Relaxed structures from a DFT study of Sn on W's site beside a vacancy of Se in free-standing monolayer 2H-WSe2

They can include metastable forms and reference structures, such as a clean host or a free molecule. Learned potentials proposed many of the starting structures, and made any amorphous part.

A slab (Se71SnW35, charge +2), relaxed in r2SCAN+rVV10:
107
Lattice="19.7951 0 0 -9.8975 17.143 0 0 0 19" pbc="T T F"
Se 0 2.172 7.584
Se -1.696 4.87 7.81
Se 1.696 4.868 7.812
Se 3.293 1.887 7.908
Se 16.502 1.886 7.905
Se 0 7.684 7.912
Se 6.599 1.91 7.97
Se 9.897 1.914 7.982
Se 13.195 1.91 7.968
Se 4.966 4.762 7.953
Se 8.251 4.767 7.988
Se 11.543 4.767 7.987
Se 14.829 4.762 7.951
Se -3.319 7.647 7.952
Se 3.32 7.646 7.953
Se 6.611 7.626 7.983
Se 9.897 7.622 8.004
Se 13.184 7.627 7.982
Se -4.955 10.478 7.997
Se -1.656 10.505 7.964
Se 1.656 10.504 7.964
Se 4.955 10.477 7.997
Se 8.256 10.481 8.021
Se 11.54 10.481 8.021
Se -6.583 13.316 8.02
Se -3.297 13.338 7.999
Se 0 13.346 7.979
Se 3.297 13.338 7.998
Se 6.583 13.316 8.018
Se -4.914 16.169 7.971
Se -1.645 16.198 7.986
Se 1.644 16.198 7.985
Se 4.913 16.168 7.968
Se 9.898 13.355 8.072
Se -8.262 16.184 8.122
Se 8.261 16.184 8.119
W -1.558 2.987 9.392
W 1.558 2.985 9.397
W 0 5.719 9.515
W 6.595 0.011 9.647
W 13.2 0.011 9.646
W 4.919 2.857 9.609
W 11.555 2.857 9.649
W 14.876 2.857 9.606
W -3.284 5.712 9.594
W 3.283 5.712 9.596
W 6.589 5.72 9.644
W 13.207 5.72 9.643
W -1.652 8.585 9.609
W 1.652 8.585 9.609
W 4.953 8.561 9.648
W 14.843 8.561 9.648
W 0 11.434 9.639
W -6.517 17.138 9.64
W 6.515 17.137 9.636
W 9.897 0.015 9.652
W 8.24 2.857 9.65
W 9.898 5.712 9.661
W 8.243 8.567 9.674
W 11.552 8.567 9.673
W -6.589 11.414 9.684
W -3.294 11.428 9.656
W 3.294 11.428 9.655
W 6.589 11.415 9.684
W 9.898 11.427 9.705
W -8.192 14.224 9.733
W 8.193 14.224 9.732
W -4.938 14.291 9.678
W -1.641 14.292 9.655
W 1.641 14.292 9.654
W 4.938 14.292 9.677
Sn 0.003 0.383 9.978
Se 3.118 1.963 11.195
Se 16.679 1.963 11.191
Se -1.579 4.729 11.201
Se 1.578 4.729 11.203
Se 0 7.589 11.24
Se 6.559 1.922 11.305
Se 9.898 1.916 11.321
Se 13.237 1.922 11.303
Se 4.914 4.751 11.281
Se 8.235 4.761 11.317
Se 11.561 4.76 11.317
Se 14.881 4.751 11.279
Se -3.276 7.597 11.283
Se 3.276 7.597 11.284
Se 6.585 7.606 11.33
Se 9.898 7.606 11.336
Se 13.21 7.605 11.329
Se -4.925 10.451 11.33
Se -1.639 10.462 11.305
Se 1.64 10.463 11.305
Se 4.925 10.451 11.33
Se -3.275 13.33 11.329
Se 0 13.332 11.32
Se 3.276 13.331 11.328
Se -4.91 16.211 11.342
Se -1.646 16.205 11.316
Se 1.647 16.205 11.315
Se 4.91 16.211 11.34
Se 8.237 10.457 11.356
Se 11.558 10.456 11.356
Se -6.535 13.286 11.378
Se 6.536 13.287 11.376
Se 9.897 13.322 11.386
Se -8.106 16.125 11.416
Se 8.107 16.128 11.413

A slab (Se71SnW35, charge +2, net moment 2 μB), relaxed in r2SCAN+rVV10:
107
Lattice="19.7951 0 0 -9.8975 17.143 0 0 0 19" pbc="T T F"
Se -0.027 2.08 7.576
Se 1.67 4.876 7.649
Se 3.279 1.897 7.663
Se 6.608 1.908 7.747
Se -1.697 4.817 7.699
Se 4.951 4.775 7.747
Se -4.857 16.144 7.712
Se 9.905 1.914 7.796
Se 13.203 1.912 7.83
Se 16.485 1.883 7.829
Se 8.25 4.771 7.795
Se 11.543 4.765 7.817
Se 14.83 4.762 7.816
Se -3.318 7.629 7.798
Se 6.603 7.631 7.801
Se 9.891 7.624 7.822
Se 13.186 7.621 7.815
Se -0.01 7.661 7.767
Se 3.314 7.652 7.778
Se -4.947 10.461 7.81
Se -1.644 10.487 7.791
Se 1.662 10.499 7.798
Se 4.959 10.494 7.827
Se 8.245 10.485 7.843
Se 11.537 10.471 7.83
Se -6.565 13.276 7.776
Se -3.274 13.313 7.789
Se 0.021 13.338 7.8
Se 3.323 13.351 7.845
Se -8.175 16.111 7.783
Se -1.615 16.188 7.782
Se 1.67 16.198 7.819
Se 9.863 13.344 7.874
Se 6.606 13.357 7.878
Se 4.977 16.195 7.863
Se 8.417 16.261 8.116
W 1.567 2.986 9.219
W -6.526 17.083 9.316
W 6.607 0.005 9.42
W 4.917 2.846 9.378
W 8.231 2.855 9.448
W -1.632 2.975 9.371
W -0.014 5.702 9.384
W 3.28 5.711 9.412
W 6.579 5.712 9.449
W 1.652 8.579 9.445
W -4.931 14.28 9.439
W 9.901 0.013 9.466
W 13.199 0.011 9.502
W 11.538 2.86 9.484
W 14.853 2.871 9.497
W -3.291 5.715 9.459
W 9.889 5.714 9.478
W 13.191 5.723 9.485
W -1.656 8.581 9.452
W 4.951 8.567 9.472
W 8.237 8.566 9.492
W 11.546 8.566 9.492
W 14.842 8.565 9.48
W -6.586 11.414 9.484
W -3.289 11.42 9.467
W 0.005 11.431 9.467
W 3.297 11.429 9.491
W 6.593 11.427 9.519
W 9.901 11.419 9.515
W -8.184 14.217 9.456
W -1.637 14.286 9.456
W 1.647 14.292 9.487
W 4.954 14.301 9.542
W 16.428 0.028 9.585
W 8.211 14.232 9.611
Sn -0.255 0.554 10.098
Se 3.132 1.897 10.927
Se 1.595 4.713 11.041
Se 6.543 1.908 11.084
Se 9.87 1.913 11.136
Se 4.909 4.724 11.077
Se -1.599 4.764 11.111
Se 8.221 4.752 11.123
Se 11.535 4.765 11.149
Se 14.852 4.784 11.146
Se -3.286 7.616 11.132
Se 0.001 7.595 11.088
Se 3.282 7.592 11.108
Se 6.58 7.594 11.143
Se -4.93 10.467 11.147
Se -1.642 10.471 11.133
Se 1.64 10.462 11.138
Se -6.544 13.321 11.148
Se -3.289 13.338 11.12
Se -0.009 13.333 11.14
Se -8.185 16.173 11.068
Se -4.943 16.207 11.081
Se -1.659 16.201 11.113
Se 13.19 1.925 11.161
Se 16.562 1.985 11.154
Se 9.889 7.608 11.155
Se 13.198 7.619 11.159
Se 4.93 10.451 11.16
Se 8.246 10.456 11.176
Se 11.563 10.462 11.165
Se 3.274 13.328 11.169
Se 6.543 13.281 11.238
Se 9.94 13.32 11.186
Se 1.629 16.201 11.151
Se 4.883 16.207 11.221
Se 8.045 16.081 11.424

A slab (Se71SnW35, charge +2), relaxed in r2SCAN+rVV10:
107
Lattice="19.7951 0 0 -9.8975 17.143 0 0 0 19" pbc="T T F"
Se 3.287 1.909 7.59
Se 0.002 1.968 7.636
Se 1.666 4.868 7.597
Se -8.105 16.09 7.634
Se -4.822 16.143 7.608
Se 6.62 1.918 7.672
Se 9.916 1.917 7.735
Se -1.683 4.758 7.689
Se 4.955 4.781 7.683
Se 8.255 4.775 7.724
Se -3.31 7.611 7.745
Se -0.009 7.637 7.723
Se 3.311 7.646 7.718
Se 6.603 7.634 7.727
Se 13.191 7.617 7.745
Se -4.938 10.451 7.739
Se -1.636 10.472 7.725
Se 1.661 10.49 7.735
Se 11.537 10.476 7.743
Se -6.527 13.254 7.654
Se -3.255 13.306 7.707
Se 0.03 13.333 7.736
Se -1.598 16.189 7.705
Se 13.205 1.914 7.778
Se 16.482 1.899 7.822
Se 11.549 4.768 7.753
Se 14.834 4.758 7.773
Se 9.896 7.627 7.751
Se 4.957 10.492 7.763
Se 8.243 10.489 7.758
Se 3.318 13.353 7.782
Se 6.579 13.353 7.797
Se 9.855 13.374 7.768
Se 1.68 16.201 7.756
Se 4.991 16.215 7.833
Se 8.395 16.238 8.076
W 1.59 2.997 9.175
W -6.488 17.081 9.212
W 6.618 0.006 9.337
W 4.926 2.849 9.305
W -8.138 14.223 9.3
W -4.927 14.282 9.339
W 9.906 0.011 9.4
W -1.649 2.939 9.408
W 8.237 2.86 9.378
W 11.542 2.869 9.426
W -3.287 5.712 9.42
W -0.01 5.681 9.352
W 3.283 5.706 9.356
W 6.589 5.72 9.38
W 9.891 5.716 9.41
W 13.186 5.731 9.428
W -1.656 8.576 9.398
W 1.656 8.577 9.389
W 4.955 8.562 9.405
W 8.237 8.576 9.416
W 11.553 8.579 9.415
W 14.841 8.559 9.414
W -6.592 11.427 9.395
W -3.281 11.418 9.392
W 0.004 11.424 9.402
W 3.293 11.43 9.426
W 6.605 11.433 9.443
W 9.899 11.441 9.418
W -1.631 14.289 9.382
W 1.65 14.296 9.426
W 13.188 0.013 9.454
W 14.824 2.88 9.466
W 8.166 14.226 9.532
W 4.947 14.293 9.485
W 16.444 0.055 9.562
Sn 19.425 0.594 10.146
Se 3.148 1.879 10.855
Se -8.187 16.212 10.909
Se 6.55 1.906 11.008
Se 1.614 4.714 11.004
Se 4.923 4.723 11.009
Se 0.005 7.594 11.035
Se 3.291 7.592 11.048
Se -6.55 13.349 11.046
Se -3.294 13.343 11.036
Se -4.933 16.203 10.991
Se -1.66 16.201 11.04
Se 9.868 1.915 11.069
Se 13.167 1.924 11.122
Se -1.607 4.775 11.094
Se 8.225 4.756 11.055
Se 11.53 4.775 11.09
Se 14.837 4.8 11.103
Se -3.29 7.623 11.079
Se 6.589 7.601 11.074
Se 9.893 7.62 11.077
Se 13.193 7.631 11.095
Se -4.937 10.478 11.064
Se -1.644 10.473 11.071
Se 1.64 10.462 11.077
Se 4.938 10.451 11.085
Se 8.262 10.47 11.095
Se 11.556 10.486 11.077
Se -0.012 13.332 11.071
Se 3.267 13.323 11.111
Se 9.962 13.371 11.059
Se 1.621 16.199 11.096
Se 16.504 2.003 11.16
Se 6.533 13.268 11.177
Se 4.878 16.205 11.167
Se 8.01 16.026 11.41

A slab (Se71SnW35, charge +2, net moment 4 μB), relaxed in r2SCAN+rVV10:
107
Lattice="19.7951 0 0 -9.8975 17.143 0 0 0 19" pbc="T T F"
Se -0.006 2.123 7.608
Se 3.297 1.892 7.931
Se 16.491 1.895 7.931
Se -1.686 4.835 7.857
Se 1.68 4.834 7.857
Se -0.002 7.67 7.925
Se 6.596 1.91 7.981
Se 9.895 1.912 7.99
Se 13.193 1.912 7.981
Se 4.953 4.765 7.958
Se 8.245 4.767 7.994
Se 11.545 4.767 7.994
Se 14.836 4.767 7.958
Se -3.313 7.64 7.964
Se 3.308 7.639 7.964
Se 6.604 7.623 7.996
Se 9.895 7.619 8.01
Se 13.186 7.624 7.996
Se -4.956 10.474 8.002
Se -1.657 10.496 7.974
Se 1.654 10.496 7.974
Se 4.953 10.474 8.002
Se 8.248 10.48 8.019
Se 11.543 10.48 8.019
Se -6.58 13.313 7.986
Se -3.297 13.337 8
Se -0.002 13.34 7.984
Se 3.294 13.338 8
Se 6.578 13.315 7.986
Se -4.927 16.168 7.97
Se -1.648 16.198 7.984
Se 1.644 16.198 7.983
Se 4.926 16.171 7.971
Se 9.896 13.345 8.059
Se -8.249 16.166 8.075
Se 8.254 16.174 8.081
W -1.548 2.939 9.453
W 1.538 2.934 9.454
W -0.003 5.726 9.546
W 3.372 0.003 9.638
W 6.594 -0.001 9.649
W 13.197 -0.001 9.648
W 16.421 0.007 9.64
W 4.923 2.869 9.623
W 14.866 2.87 9.623
W -3.295 5.717 9.612
W 3.29 5.716 9.612
W -1.646 8.577 9.624
W 1.642 8.577 9.624
W -0.002 11.429 9.646
W 9.896 0.005 9.654
W 8.241 2.862 9.657
W 11.548 2.862 9.657
W 6.58 5.711 9.654
W 9.895 5.707 9.667
W 13.209 5.711 9.654
W 4.942 8.559 9.657
W 8.242 8.57 9.677
W 11.548 8.57 9.677
W 14.848 8.56 9.657
W -6.589 11.433 9.681
W -3.296 11.427 9.659
W 3.293 11.427 9.659
W 6.586 11.434 9.682
W 9.895 11.415 9.696
W -8.172 14.214 9.705
W 8.17 14.216 9.705
W -4.953 14.281 9.669
W -1.642 14.297 9.656
W 1.639 14.298 9.656
W 4.951 14.283 9.67
Sn 0 0.396 9.902
Se 3.157 1.945 11.215
Se 16.632 1.948 11.217
Se -1.586 4.717 11.227
Se 1.58 4.714 11.226
Se 6.564 1.915 11.308
Se 9.895 1.909 11.323
Se 13.225 1.915 11.308
Se 4.912 4.753 11.303
Se 8.231 4.76 11.327
Se 11.558 4.76 11.327
Se 14.877 4.755 11.303
Se -3.275 7.6 11.299
Se -0.002 7.592 11.268
Se 3.27 7.599 11.299
Se 6.583 7.607 11.332
Se 9.895 7.607 11.34
Se 13.207 7.607 11.332
Se -4.933 10.457 11.331
Se -1.644 10.465 11.312
Se 1.641 10.465 11.312
Se 4.93 10.457 11.331
Se -3.283 13.335 11.324
Se -0.001 13.331 11.321
Se 3.281 13.336 11.323
Se 9.896 13.338 11.35
Se -4.926 16.2 11.335
Se -1.651 16.202 11.322
Se 1.648 16.203 11.322
Se 4.922 16.202 11.335
Se 8.234 10.467 11.354
Se 11.556 10.467 11.354
Se -6.545 13.302 11.385
Se 6.543 13.304 11.385
Se -8.139 16.141 11.392
Se 8.138 16.146 11.392

A slab (Se71SnW35), relaxed in r2SCAN+rVV10:
107
Lattice="19.7951 0 0 -9.8975 17.143 0 0 0 19" pbc="T T F"
Se -0.079 2.134 7.56
Se 3.256 1.889 7.733
Se 1.652 4.847 7.726
Se 6.59 1.9 7.824
Se -1.72 4.838 7.759
Se 4.936 4.761 7.823
Se 3.305 7.642 7.845
Se -0.008 7.666 7.826
Se -6.546 13.255 7.839
Se -8.158 16.064 7.811
Se -4.864 16.137 7.791
Se 9.894 1.91 7.873
Se 13.191 1.917 7.895
Se 16.457 1.916 7.877
Se 8.235 4.763 7.866
Se 11.532 4.765 7.883
Se 14.819 4.776 7.878
Se -3.318 7.641 7.858
Se 6.593 7.624 7.868
Se 9.884 7.619 7.887
Se 13.182 7.622 7.883
Se -4.933 10.457 7.87
Se -1.636 10.49 7.859
Se 1.668 10.502 7.863
Se 4.961 10.493 7.89
Se 8.245 10.483 7.908
Se 11.542 10.465 7.889
Se -3.261 13.311 7.852
Se 0.029 13.343 7.869
Se 9.871 13.335 7.938
Se 3.332 13.36 7.908
Se 6.619 13.367 7.937
Se -1.618 16.187 7.853
Se 1.674 16.202 7.884
Se 4.999 16.214 7.928
Se 8.442 16.258 8.114
W 1.523 2.938 9.284
W 4.893 2.834 9.45
W -1.657 2.991 9.418
W -0.026 5.715 9.44
W -6.565 17.08 9.371
W 9.901 0.005 9.536
W 8.215 2.85 9.52
W -3.306 5.742 9.523
W 3.265 5.705 9.48
W 6.567 5.707 9.517
W 9.878 5.71 9.544
W 13.18 5.724 9.548
W -4.947 8.569 9.542
W -1.654 8.582 9.515
W 1.65 8.582 9.508
W 4.942 8.565 9.534
W -6.57 11.394 9.543
W -3.283 11.422 9.531
W 0.014 11.435 9.531
W -8.164 14.214 9.514
W -4.918 14.258 9.502
W -1.633 14.284 9.525
W -3.293 17.139 9.494
W 13.202 0.012 9.564
W 16.472 0.072 9.623
W 11.53 2.865 9.55
W 14.835 2.891 9.555
W 8.232 8.561 9.554
W 11.538 8.566 9.553
W 3.304 11.435 9.552
W 6.592 11.435 9.576
W 9.91 11.416 9.573
W 1.657 14.3 9.551
W 4.968 14.311 9.597
W 8.238 14.239 9.659
Sn -0.293 0.606 9.98
Se 3.101 1.882 11.001
Se 1.572 4.693 11.088
Se 4.892 4.715 11.143
Se 0.001 7.596 11.149
Se -8.233 16.143 11.068
Se -4.969 16.199 11.133
Se 6.525 1.9 11.154
Se 9.864 1.91 11.199
Se 13.189 1.927 11.221
Se 16.553 2.012 11.207
Se 8.208 4.749 11.19
Se -1.615 4.778 11.161
Se 11.527 4.766 11.214
Se 14.842 4.796 11.21
Se -3.286 7.627 11.199
Se 3.274 7.587 11.171
Se 6.572 7.594 11.203
Se 9.882 7.607 11.215
Se 13.194 7.622 11.215
Se -4.921 10.464 11.21
Se -1.634 10.473 11.193
Se 1.649 10.467 11.198
Se 4.935 10.455 11.218
Se 8.245 10.459 11.228
Se 11.568 10.459 11.224
Se -6.534 13.298 11.202
Se -3.281 13.334 11.188
Se 0.003 13.336 11.203
Se 3.292 13.339 11.226
Se 9.944 13.313 11.241
Se -1.661 16.197 11.183
Se 1.642 16.204 11.216
Se 6.564 13.299 11.285
Se 4.928 16.23 11.261
Se 8.106 16.115 11.44

A slab (Se71SnW35, net moment 2 μB), relaxed in r2SCAN+rVV10:
107
Lattice="19.7951 0 0 -9.8975 17.143 0 0 0 19" pbc="T T F"
Se -0.004 2.152 7.59
Se -1.684 4.833 7.895
Se 1.682 4.825 7.899
Se 3.295 1.904 7.975
Se 6.594 1.91 8.034
Se 9.896 1.912 8.047
Se 13.199 1.91 8.032
Se 16.498 1.902 7.971
Se 4.959 4.765 8.016
Se 11.544 4.762 8.05
Se 14.835 4.766 8.013
Se -3.312 7.637 8.013
Se 3.311 7.635 8.014
Se 6.604 7.621 8.045
Se 13.19 7.621 8.044
Se 0.001 7.671 7.975
Se -4.948 10.472 8.045
Se -1.653 10.498 8.023
Se 1.653 10.498 8.023
Se 4.948 10.473 8.046
Se -6.572 13.306 8.04
Se -3.295 13.338 8.047
Se 0 13.345 8.035
Se 3.295 13.338 8.048
Se 6.575 13.309 8.04
Se -4.929 16.178 8.021
Se -1.647 16.198 8.042
Se 1.644 16.198 8.041
Se 4.925 16.177 8.017
Se 8.249 4.762 8.05
Se 9.897 7.617 8.059
Se 8.249 10.473 8.064
Se 11.545 10.472 8.063
Se 9.897 13.338 8.093
Se -8.239 16.15 8.077
Se 8.244 16.16 8.084
W -1.55 2.947 9.488
W 1.548 2.941 9.497
W 0 5.72 9.586
W 3.344 0.016 9.668
W 6.591 0.002 9.701
W 9.896 0.009 9.709
W 13.203 0.001 9.699
W 16.444 0.01 9.666
W 4.92 2.867 9.674
W 8.238 2.855 9.711
W 11.555 2.855 9.71
W 14.875 2.867 9.67
W -3.284 5.713 9.658
W 3.282 5.711 9.66
W 6.588 5.715 9.704
W 9.897 5.71 9.719
W 13.207 5.714 9.703
W -4.944 8.563 9.703
W -1.648 8.579 9.669
W 1.648 8.579 9.669
W 4.943 8.564 9.703
W 8.243 8.565 9.723
W 11.551 8.565 9.723
W -6.583 11.417 9.722
W -3.294 11.428 9.705
W 0 11.435 9.694
W 3.294 11.428 9.705
W 6.584 11.42 9.723
W 9.898 11.418 9.735
W -8.184 14.223 9.738
W 8.186 14.225 9.738
W -4.946 14.287 9.714
W -1.644 14.292 9.707
W 1.643 14.293 9.706
W 4.947 14.29 9.713
Sn 0.017 0.441 9.796
Se 3.141 1.952 11.266
Se 16.657 1.95 11.258
Se -1.58 4.718 11.268
Se 1.578 4.717 11.271
Se 4.912 4.756 11.347
Se 14.882 4.755 11.344
Se -3.274 7.598 11.342
Se 0 7.591 11.305
Se 3.273 7.598 11.343
Se 6.556 1.913 11.36
Se 9.897 1.91 11.376
Se 13.239 1.913 11.358
Se 8.234 4.758 11.376
Se 11.56 4.758 11.375
Se 6.583 7.609 11.379
Se 9.897 7.611 11.387
Se 13.211 7.608 11.378
Se -4.929 10.458 11.377
Se -1.641 10.465 11.356
Se 1.641 10.465 11.356
Se 4.929 10.459 11.377
Se 8.238 10.466 11.392
Se 11.557 10.465 11.392
Se -6.552 13.3 11.409
Se -3.288 13.335 11.371
Se 0 13.333 11.37
Se 3.288 13.336 11.37
Se 6.553 13.305 11.41
Se 9.898 13.335 11.387
Se -8.182 16.146 11.391
Se -4.951 16.211 11.371
Se -1.654 16.2 11.37
Se 1.653 16.201 11.369
Se 4.947 16.211 11.372
Se 8.186 16.159 11.386

A slab (Se71SnW35, net moment 4 μB), relaxed in r2SCAN+rVV10:
107
Lattice="19.7951 0 0 -9.8975 17.143 0 0 0 19" pbc="T T F"
Se -0.021 2.047 7.617
Se 3.342 1.882 7.693
Se -1.679 4.826 7.719
Se 1.657 4.834 7.7
Se 6.62 1.907 7.778
Se 9.904 1.909 7.808
Se 13.185 1.904 7.826
Se 16.437 1.857 7.784
Se 4.958 4.781 7.772
Se 8.254 4.774 7.808
Se 11.541 4.77 7.822
Se 14.83 4.767 7.809
Se -3.312 7.634 7.809
Se -0.003 7.645 7.79
Se 3.309 7.644 7.798
Se 6.605 7.639 7.823
Se 9.894 7.637 7.838
Se 13.186 7.63 7.829
Se -4.948 10.469 7.83
Se -1.644 10.479 7.814
Se 1.659 10.488 7.821
Se 4.958 10.493 7.847
Se -6.568 13.293 7.801
Se -3.277 13.315 7.812
Se 0.015 13.328 7.819
Se -8.18 16.133 7.809
Se -4.882 16.153 7.756
Se -1.622 16.182 7.797
Se 1.656 16.186 7.824
Se 8.246 10.501 7.863
Se 11.536 10.49 7.852
Se 3.312 13.338 7.856
Se 6.602 13.357 7.879
Se 9.87 13.375 7.9
Se 4.952 16.173 7.852
Se 8.416 16.278 8.144
W 1.682 2.887 9.286
W 18.074 2.907 9.338
W 4.939 2.854 9.414
W -0.006 5.705 9.413
W 3.291 5.714 9.43
W -6.516 17.129 9.384
W -3.28 17.139 9.446
W 9.898 0.005 9.476
W 13.185 -0.001 9.499
W 8.246 2.86 9.463
W 11.538 2.862 9.485
W 14.843 2.862 9.479
W -3.299 5.719 9.456
W 6.593 5.716 9.466
W 9.892 5.72 9.488
W 13.192 5.721 9.486
W -1.65 8.571 9.471
W 1.651 8.57 9.469
W 4.945 8.569 9.49
W 8.242 8.579 9.508
W 11.548 8.578 9.506
W 14.846 8.567 9.493
W -6.584 11.426 9.504
W -3.288 11.42 9.487
W 0.003 11.425 9.487
W 3.294 11.424 9.507
W 6.589 11.438 9.534
W 9.898 11.438 9.533
W -8.169 14.247 9.481
W -4.931 14.276 9.465
W -1.636 14.284 9.475
W 1.643 14.287 9.498
W 4.944 14.291 9.545
W 16.404 0.012 9.562
W 8.185 14.261 9.612
Sn -0.109 0.711 10.143
Se 3.234 1.892 11.031
Se 6.573 1.91 11.104
Se 9.882 1.91 11.142
Se 16.537 1.947 11.141
Se -1.62 4.717 11.084
Se 1.618 4.684 11.052
Se 4.925 4.742 11.098
Se 8.233 4.758 11.137
Se 14.854 4.772 11.137
Se -3.287 7.604 11.141
Se 0.002 7.585 11.113
Se 3.284 7.587 11.13
Se -3.284 13.334 11.14
Se -8.167 16.181 11.13
Se -4.927 16.2 11.111
Se -1.651 16.196 11.133
Se 13.192 1.919 11.152
Se 11.542 4.766 11.151
Se 6.586 7.603 11.154
Se 9.894 7.616 11.164
Se 13.2 7.616 11.163
Se -4.931 10.467 11.161
Se -1.642 10.463 11.15
Se 1.639 10.456 11.155
Se 4.931 10.454 11.175
Se 8.246 10.472 11.19
Se 11.559 10.476 11.179
Se -6.545 13.329 11.172
Se -0.007 13.329 11.155
Se 3.271 13.325 11.179
Se 9.936 13.359 11.185
Se 1.628 16.198 11.157
Se 4.877 16.198 11.216
Se 6.542 13.3 11.251
Se 8.073 16.146 11.383

A slab (Se71SnW35, charge +1, net moment 1 μB), relaxed in r2SCAN+rVV10:
107
Lattice="19.7951 0 0 -9.8975 17.143 0 0 0 19" pbc="T T F"
Se 3.272 1.899 7.633
Se -0.024 2.05 7.581
Se 1.661 4.881 7.629
Se 6.61 1.909 7.724
Se -1.697 4.787 7.707
Se 4.948 4.774 7.729
Se -6.557 13.269 7.737
Se -8.145 16.094 7.707
Se -4.84 16.138 7.671
Se 9.91 1.913 7.785
Se 13.203 1.913 7.824
Se 16.478 1.902 7.844
Se 8.249 4.77 7.777
Se 11.544 4.766 7.805
Se 14.828 4.762 7.812
Se -3.316 7.623 7.787
Se 6.6 7.631 7.781
Se 9.892 7.623 7.804
Se 13.186 7.618 7.801
Se -0.012 7.656 7.754
Se 3.31 7.651 7.761
Se -4.943 10.457 7.789
Se -1.641 10.483 7.774
Se 1.663 10.499 7.781
Se 4.958 10.494 7.81
Se 8.241 10.482 7.82
Se 11.537 10.47 7.807
Se -3.265 13.309 7.763
Se 0.027 13.338 7.784
Se 9.858 13.34 7.844
Se 3.325 13.356 7.829
Se -1.606 16.188 7.76
Se 1.68 16.201 7.806
Se 6.602 13.358 7.856
Se 4.998 16.211 7.868
Se 8.42 16.246 8.072
W 1.56 2.994 9.192
W 4.911 2.841 9.349
W -6.521 17.067 9.262
W 6.609 0.002 9.393
W 9.905 0.009 9.45
W 8.228 2.854 9.429
W -1.64 2.96 9.405
W -0.017 5.7 9.375
W 3.275 5.71 9.393
W 6.578 5.713 9.428
W -1.656 8.581 9.438
W 1.652 8.581 9.428
W -3.288 11.421 9.444
W 0.005 11.431 9.448
W -8.178 14.215 9.407
W -4.928 14.28 9.402
W -1.635 14.287 9.434
W 13.198 0.011 9.496
W 11.538 2.864 9.473
W 14.833 2.883 9.5
W -3.292 5.719 9.456
W 9.886 5.713 9.462
W 13.186 5.726 9.475
W 4.948 8.566 9.452
W 8.236 8.566 9.471
W 11.545 8.569 9.472
W 14.843 8.565 9.463
W -6.583 11.417 9.456
W 3.298 11.432 9.473
W 6.594 11.428 9.496
W 9.898 11.418 9.488
W 1.652 14.296 9.472
W 4.956 14.297 9.527
W 16.46 0.055 9.582
W 8.207 14.23 9.586
Sn 19.455 0.577 10.051
Se 3.115 1.882 10.885
Se 1.597 4.711 11.024
Se -8.218 16.204 10.975
Se -4.952 16.206 11.044
Se 6.535 1.904 11.056
Se 9.865 1.911 11.117
Se 4.906 4.716 11.051
Se -1.603 4.776 11.113
Se 8.215 4.751 11.103
Se 11.53 4.769 11.137
Se 14.843 4.796 11.143
Se -3.287 7.623 11.12
Se 0.003 7.597 11.071
Se 3.282 7.591 11.088
Se 6.579 7.594 11.121
Se 9.887 7.611 11.134
Se 13.195 7.625 11.141
Se -4.932 10.473 11.123
Se -1.643 10.474 11.113
Se 1.641 10.464 11.118
Se 4.932 10.451 11.137
Se 11.563 10.47 11.139
Se -6.548 13.334 11.111
Se -3.293 13.342 11.091
Se -0.009 13.334 11.119
Se 9.95 13.326 11.148
Se -1.663 16.2 11.09
Se 1.63 16.2 11.14
Se 13.179 1.923 11.159
Se 16.534 2.003 11.172
Se 8.247 10.457 11.152
Se 3.276 13.329 11.154
Se 6.548 13.279 11.217
Se 4.902 16.212 11.202
Se 8.058 16.06 11.419
